Relaxed structures from a DFT study of a vacancy of Ge in GeO2 (P42/mnm)

They can include metastable forms and reference structures, such as a clean host or a free molecule. Learned potentials proposed many of the starting structures, and made any amorphous part.

A periodic cell (Ge47O96, net moment 2 μB), relaxed in HSE06:
143
Lattice="0 8.8155 8.5845 8.8155 0 -8.5845 0 8.8155 -8.5845" pbc="T T T"
O 7.511 7.467 -14.323
Ge 8.64 8.991 -14.214
O 7.981 5.276 -12.902
Ge 6.626 6.611 -12.891
O 5.263 7.951 -12.862
O 7.913 9.718 -12.765
Ge 8.81 4.411 -11.461
O 7.469 7.461 -11.445
Ge 4.423 8.818 -11.43
O 5.745 10.174 -11.427
O 7.457 11.886 -11.427
Ge 8.813 13.208 -11.43
O 7.962 5.262 -10.02
Ge 6.626 6.591 -10.016
O 5.26 7.932 -10.004
O 3.562 9.647 -10.009
O 7.958 9.672 -10.002
Ge 6.596 11.035 -10.013
O 5.254 12.377 -10.032
O 7.984 14.069 -10.009
O 7.48 3.046 -8.583
Ge 4.557 4.259 -8.584
Ge 8.813 4.386 -8.585
O 5.778 5.717 -8.583
O 3.066 7.417 -8.563
O 7.463 7.459 -8.583
Ge 4.427 8.831 -8.583
Ge 8.806 8.824 -8.579
O 5.762 10.169 -8.585
O 7.462 11.869 -8.585
Ge 8.8 13.204 -8.583
O 3.663 5.152 -7.164
Ge 2.423 6.393 -7.158
Ge 6.629 6.592 -7.15
O 5.262 7.935 -7.159
O 3.571 9.661 -7.163
O 7.959 9.672 -7.158
Ge 2.19 11.03 -7.189
Ge 6.599 11.032 -7.157
O 7.97 14.06 -7.163
Ge 6.601 15.441 -7.189
O 7.986 0.829 -7.082
Ge 6.717 2.098 -7.15
O 5.332 3.483 -7.121
O 7.964 5.261 -7.148
O 5.256 12.375 -7.14
O 1.334 5.812 -5.795
O 3.003 7.482 -5.795
O 5.753 1.346 -5.684
O 3.08 3.04 -5.713
O 7.47 3.062 -5.684
Ge 4.469 4.346 -5.697
Ge 8.813 4.409 -5.711
O 5.775 5.735 -5.713
O 7.469 7.46 -5.721
Ge 4.423 8.829 -5.742
O 1.348 10.119 -5.739
O 5.747 10.174 -5.741
O 3.043 11.861 -5.733
O 7.457 11.884 -5.741
Ge 4.385 13.246 -5.737
Ge 8.802 13.208 -5.742
O 5.77 14.588 -5.733
O 7.918 9.713 -4.387
Ge 2.205 2.194 -4.28
Ge 6.579 2.236 -4.27
O 0.871 3.572 -4.316
O 5.259 3.557 -4.254
O 3.546 5.269 -4.324
O 7.98 5.268 -4.271
Ge 2.171 6.645 -4.314
Ge 6.621 6.611 -4.28
O 5.243 7.945 -4.316
O 0.811 8.005 -4.332
O 3.54 9.65 -4.317
Ge 2.205 11.005 -4.307
Ge 6.582 11.049 -4.313
O 0.865 12.368 -4.278
O 5.256 12.375 -4.331
O 3.551 14.08 -4.277
O 3.05 3.053 -2.856
Ge 4.38 4.436 -2.851
O 1.33 5.788 -2.891
O 5.762 5.765 -2.856
O 3.028 7.486 -2.891
O 7.479 7.472 -2.858
Ge 4.404 8.821 -2.877
Ge 8.654 8.977 -2.925
O 1.354 10.162 -2.86
O 5.729 10.175 -2.91
O 3.076 11.859 -2.872
O 7.456 11.902 -2.91
Ge 4.453 13.178 -2.89
O 5.772 14.555 -2.872
Ge 0.007 8.809 -2.826
O 1.367 14.581 -2.814
O 3.05 16.264 -2.814
O 0.859 3.589 -1.455
O 3.533 5.283 -1.451
O 5.226 7.956 -1.455
O 7.937 9.694 -1.524
O 5.322 12.308 -1.466
Ge 2.191 2.22 -1.401
Ge 2.202 6.613 -1.435
Ge 6.596 6.624 -1.401
O 0.853 7.962 -1.42
O 3.554 9.669 -1.436
Ge 6.689 10.942 -1.446
Ge 2.224 11.005 -1.432
O 0.883 12.371 -1.419
O 3.648 13.982 -1.409
Ge 2.393 15.238 -1.425
O 0.88 16.751 -1.316
O 0.604 17.027 -0.17
O 1.415 1.447 -0.002
O 3.104 3.121 -0.003
Ge 4.403 4.412 -0.001
O 5.694 5.712 -0.003
O 1.343 5.764 0
O 7.368 7.4 -0.002
O 3.052 7.472 0
Ge 4.43 8.818 -0.001
O 1.356 10.168 0.002
O 5.769 10.151 0.001
O 3.098 11.853 0.002
O 1.399 14.565 0.021
O 3.536 5.28 1.448
Ge 2.203 6.613 1.433
O 0.853 7.963 1.428
O 3.555 9.666 1.436
Ge 2.224 11.002 1.434
O 0.881 12.369 1.425
O 0.859 3.583 1.452
O 5.232 7.957 1.452
Ge 0.008 8.808 2.843
O 1.333 5.783 2.886
O 3.032 7.483 2.886
Ge 4.407 8.818 2.874
O 1.355 10.162 2.864
Ge 2.179 6.637 4.308
O 0.817 7.999 4.342
O 3.548 9.65 4.314
O 1.344 10.152 5.726

A periodic cell (Ge47O96, net moment 2 μB), relaxed in DD-r2SCAN (24.9% exact exchange):
143
Lattice="0 8.7384 8.5328 8.7384 0 -8.5328 0 8.7384 -8.5328" pbc="T T T"
O 7.446 7.407 -14.237
Ge 8.564 8.912 -14.133
O 7.903 5.237 -12.823
O 5.215 7.883 -12.786
O 7.839 9.637 -12.693
Ge 8.729 4.377 -11.391
O 7.4 7.404 -11.376
Ge 4.378 8.746 -11.363
O 5.688 10.085 -11.359
O 7.391 11.788 -11.359
Ge 8.731 13.099 -11.363
O 7.886 5.224 -9.96
Ge 6.562 6.54 -9.956
O 3.524 9.572 -9.95
Ge 6.535 10.942 -9.953
O 5.207 12.27 -9.97
O 7.905 13.953 -9.95
O 5.209 7.865 -9.943
O 7.881 9.595 -9.943
O 7.411 3.028 -8.532
Ge 4.508 4.23 -8.533
Ge 8.733 4.352 -8.534
O 5.72 5.671 -8.531
O 3.029 7.365 -8.511
O 7.395 7.403 -8.531
Ge 4.381 8.76 -8.532
Ge 8.725 8.751 -8.527
O 5.705 10.081 -8.534
O 7.395 11.771 -8.534
Ge 8.716 13.095 -8.532
Ge 6.65 2.088 -7.109
O 5.282 3.456 -7.081
O 3.622 5.116 -7.121
O 7.888 5.222 -7.106
Ge 2.391 6.347 -7.115
Ge 6.565 6.54 -7.108
O 5.211 7.867 -7.116
O 3.534 9.587 -7.119
O 7.882 9.595 -7.114
Ge 2.164 10.935 -7.147
Ge 6.537 10.939 -7.113
O 5.209 12.268 -7.098
O 7.89 13.943 -7.119
Ge 6.541 15.312 -7.147
O 7.909 0.829 -7.039
O 1.313 5.765 -5.76
O 2.972 7.425 -5.76
O 5.695 1.336 -5.651
O 3.051 3.021 -5.68
O 7.402 3.043 -5.651
Ge 4.425 4.313 -5.664
Ge 8.731 4.374 -5.678
O 5.717 5.687 -5.68
O 7.4 7.402 -5.686
Ge 4.378 8.756 -5.707
O 1.331 10.031 -5.704
O 5.691 10.086 -5.706
O 3.014 11.765 -5.699
O 7.391 11.786 -5.706
Ge 4.343 13.133 -5.703
Ge 8.72 13.099 -5.707
O 5.712 14.462 -5.699
O 7.845 9.631 -4.354
Ge 2.181 2.181 -4.255
O 0.861 3.544 -4.29
O 3.506 5.232 -4.299
Ge 2.147 6.591 -4.286
Ge 6.557 6.557 -4.255
O 0.803 7.935 -4.304
O 5.194 7.877 -4.29
O 3.501 9.573 -4.29
Ge 2.182 10.914 -4.281
Ge 6.521 10.955 -4.286
O 0.855 12.261 -4.253
O 5.207 12.27 -4.304
O 3.511 13.965 -4.252
Ge 6.562 15.295 -4.281
Ge 6.518 2.22 -4.246
O 5.209 3.529 -4.23
O 7.903 5.228 -4.247
O 1.311 5.738 -2.872
O 3 7.427 -2.872
Ge 4.361 8.748 -2.859
Ge 8.58 8.896 -2.901
O 5.672 10.088 -2.892
O 3.046 11.763 -2.854
O 7.388 11.805 -2.892
Ge 4.407 13.069 -2.872
O 5.713 14.43 -2.854
O 3.022 3.034 -2.84
Ge 4.337 4.401 -2.834
O 5.704 5.716 -2.84
O 7.411 7.412 -2.843
Ge 0.001 8.737 -2.81
O 1.334 10.076 -2.844
O 1.346 14.456 -2.799
O 3.02 16.13 -2.799
O 7.86 9.616 -1.516
O 5.271 12.205 -1.457
Ge 2.166 2.201 -1.394
O 0.849 3.558 -1.446
O 3.495 5.243 -1.441
Ge 2.177 6.561 -1.425
Ge 6.537 6.572 -1.394
O 0.843 7.895 -1.412
O 5.179 7.889 -1.446
O 3.514 9.59 -1.427
Ge 2.198 10.914 -1.423
Ge 6.623 10.854 -1.435
O 0.873 12.267 -1.411
O 3.605 13.872 -1.4
Ge 2.357 15.12 -1.418
O 0.87 16.606 -1.321
O 0.59 16.886 -0.177
O 1.395 1.431 -0.003
O 3.071 3.097 -0.003
Ge 4.36 4.378 -0.002
O 1.324 5.715 0
O 5.641 5.667 -0.003
O 7.306 7.343 -0.003
O 3.023 7.414 0
Ge 4.386 8.744 -0.001
O 1.335 10.081 0.001
O 5.71 10.065 0.001
O 3.067 11.756 0.001
O 1.373 14.447 0.022
O 0.849 3.552 1.442
O 3.498 5.24 1.439
Ge 2.178 6.56 1.424
O 0.843 7.895 1.421
O 5.186 7.889 1.442
O 3.516 9.588 1.427
Ge 2.198 10.911 1.425
O 0.871 12.265 1.416
Ge 0.002 8.736 2.828
O 1.336 10.076 2.846
O 1.315 5.733 2.867
O 3.005 7.423 2.867
Ge 4.364 8.745 2.855
Ge 2.156 6.582 4.28
O 0.81 7.928 4.315
O 3.51 9.574 4.286
O 1.326 10.065 5.69

A periodic cell (Ge47O96, net moment 2 μB), relaxed in r2SCAN:
143
Lattice="0 8.8232 8.6103 8.8232 0 -8.6103 0 8.8232 -8.6103" pbc="T T T"
O 7.517 7.477 -14.368
Ge 8.645 9.001 -14.265
O 7.98 5.285 -12.938
Ge 6.626 6.62 -12.928
O 5.268 7.963 -12.904
O 7.916 9.73 -12.809
Ge 8.814 4.419 -11.494
O 7.471 7.474 -11.478
Ge 4.421 8.829 -11.467
O 5.743 10.186 -11.461
O 7.46 11.903 -11.461
Ge 8.817 13.225 -11.467
O 5.255 12.391 -10.059
O 7.963 5.272 -10.049
Ge 6.625 6.603 -10.045
O 5.259 7.945 -10.033
O 3.557 9.662 -10.04
O 7.959 9.687 -10.032
Ge 6.598 11.048 -10.042
O 7.984 14.089 -10.04
O 7.483 3.054 -8.608
Ge 4.543 4.279 -8.612
Ge 8.817 4.395 -8.611
O 5.775 5.731 -8.608
O 3.053 7.444 -8.587
O 7.466 7.473 -8.608
Ge 4.424 8.844 -8.608
Ge 8.81 8.836 -8.602
O 5.761 10.181 -8.61
O 7.465 11.885 -8.61
Ge 8.802 13.222 -8.608
Ge 6.715 2.107 -7.171
O 3.652 5.171 -7.185
O 7.966 5.27 -7.17
Ge 2.407 6.416 -7.182
Ge 6.629 6.604 -7.172
O 5.261 7.946 -7.18
O 3.57 9.681 -7.183
O 7.96 9.686 -7.175
Ge 2.186 11.04 -7.208
Ge 6.602 11.044 -7.176
O 5.259 12.387 -7.162
O 7.965 14.076 -7.183
Ge 6.606 15.46 -7.208
O 7.99 0.833 -7.113
O 5.328 3.495 -7.147
O 1.323 5.825 -5.811
O 2.998 7.5 -5.811
Ge 4.421 8.842 -5.758
O 1.346 10.129 -5.758
O 5.751 10.183 -5.754
O 7.463 11.895 -5.754
Ge 8.804 13.225 -5.758
Ge 4.389 13.257 -5.752
O 5.752 1.352 -5.703
O 3.078 3.05 -5.732
O 7.471 3.071 -5.703
Ge 4.465 4.358 -5.718
Ge 8.816 4.416 -5.73
O 5.773 5.745 -5.732
O 7.47 7.473 -5.737
O 3.043 11.876 -5.749
O 5.77 14.603 -5.749
O 7.929 9.717 -4.379
Ge 2.203 2.203 -4.294
Ge 6.581 2.242 -4.283
O 0.869 3.581 -4.328
O 5.258 3.565 -4.27
O 3.541 5.282 -4.338
O 7.981 5.277 -4.286
Ge 6.62 6.619 -4.294
Ge 2.166 6.656 -4.326
O 0.809 8.014 -4.341
O 5.242 7.953 -4.328
O 3.538 9.666 -4.328
Ge 2.203 11.02 -4.318
Ge 6.59 11.056 -4.32
O 0.86 12.378 -4.293
O 5.258 12.388 -4.338
O 3.55 14.096 -4.294
O 3.052 3.063 -2.866
Ge 4.379 4.444 -2.861
O 1.325 5.796 -2.897
O 5.76 5.771 -2.866
O 3.027 7.498 -2.897
O 7.477 7.48 -2.867
Ge 4.404 8.832 -2.883
Ge 8.682 8.964 -2.911
O 1.349 10.175 -2.868
O 5.732 10.185 -2.912
O 3.073 11.877 -2.879
O 7.461 11.915 -2.912
Ge 4.446 13.2 -2.894
O 5.769 14.573 -2.879
Ge 0.001 8.822 -2.835
O 1.365 14.588 -2.834
O 3.058 16.281 -2.834
O 0.858 3.593 -1.457
O 3.531 5.292 -1.453
O 5.23 7.965 -1.457
O 7.944 9.703 -1.513
O 5.318 12.328 -1.467
Ge 2.19 2.222 -1.409
Ge 2.199 6.624 -1.438
Ge 6.6 6.633 -1.409
O 0.85 7.973 -1.423
O 3.551 9.683 -1.439
Ge 2.22 11.021 -1.435
Ge 6.689 10.957 -1.446
O 0.878 12.387 -1.423
O 3.631 14.015 -1.411
Ge 2.362 15.284 -1.432
O 0.892 16.754 -1.402
O 0.572 17.074 -0.228
O 1.401 1.447 -0.003
O 3.098 3.122 -0.003
Ge 4.403 4.42 -0.001
O 5.701 5.725 -0.002
O 1.339 5.771 0
O 7.376 7.422 -0.003
O 3.051 7.484 0
Ge 4.428 8.829 -0.001
O 1.35 10.18 0.002
O 5.769 10.163 0.002
O 3.092 11.871 0.002
O 1.378 14.593 0.024
Ge 2.2 6.622 1.437
O 0.85 7.973 1.435
O 3.553 9.68 1.44
Ge 2.219 11.017 1.438
O 0.876 12.385 1.43
O 0.855 3.585 1.455
O 3.536 5.286 1.451
O 5.238 7.967 1.455
O 1.331 5.787 2.89
O 3.036 7.492 2.89
Ge 0.003 8.82 2.86
Ge 4.407 8.83 2.881
O 1.35 10.176 2.873
Ge 2.181 6.642 4.316
O 3.546 9.666 4.324
O 0.822 8.001 4.351
O 1.343 10.169 5.743
